Relaxed structures: Fm-3m SrF2(111) on R-3m Sb2Te3(0001)

1 cell of SrF2(111) on 1 of Sb2Te3(0001), with [1-10] along [1-210]; the film is strained by +4.9% and +4.9% in the plane and −4.1% along its normal. The learned potential PET-MAD placed the film on the substrate, for up to three pairs of terminations. DFT then relaxed up to 6 Å on each side of the interface, with the rest of the substrate held and the rest of the film rigid, and the same atoms of each slab alone.

The interface (12 F, 6 Sb, 6 Sr and 9 Te atoms), relaxed in r2SCAN+rVV10:
33
Lattice="4.2821 0 0 -2.141 3.7084 0 0 0 61.44" pbc="T T F"
Te 0.005 0 6.529
Sb 2.145 1.239 8.221
Te 0.002 2.474 10.193
Sb 0 0 12.16
Te 2.141 1.236 13.862
Te 0 2.472 16.89
Sb 0 0 18.592
Te 2.141 1.236 20.565
Sb 0 2.472 22.539
Te 0 0 24.24
Te 2.141 1.236 27.269
Sb 0 2.472 28.971
Te 4.274 0.005 30.949
Sb 2.154 1.222 32.934
Te -0.01 2.475 34.614
F 4.167 0.126 37.524
Sr -0.118 2.602 38.25
F 2.024 1.364 38.99
F -0.117 2.601 40.672
Sr 2.025 1.365 41.426
F 4.165 0.129 42.165
F 2.024 1.365 43.873
Sr 4.165 0.129 44.617
F -0.117 2.601 45.363
F 4.165 0.129 47.071
Sr -0.117 2.601 47.815
F 2.024 1.365 48.56
F -0.117 2.601 50.269
Sr 2.016 1.365 51.017
F 4.166 0.13 51.77
F 2.026 1.365 53.45
Sr 4.163 0.127 54.199
F -0.115 2.604 54.904

The strained slab of Fm-3m SrF2(111) alone (12 F and 6 Sr atoms), relaxed in r2SCAN+rVV10:
18
Lattice="4.2821 0 0 -2.141 3.7084 0 0 0 30.72" pbc="T T F"
F 4.166 0.126 6.67
Sr -0.117 2.6 7.376
F 2.024 1.364 8.128
F -0.117 2.6 9.804
Sr 2.022 1.365 10.563
F 4.165 0.129 11.311
F 2.023 1.366 13.019
Sr 4.165 0.13 13.763
F -0.117 2.602 14.509
F 4.165 0.13 16.217
Sr -0.117 2.602 16.961
F 2.024 1.365 17.707
F -0.117 2.602 19.415
Sr 2.016 1.366 20.163
F 4.165 0.131 20.916
F 2.025 1.366 22.596
Sr 4.163 0.127 23.345
F -0.115 2.604 24.05
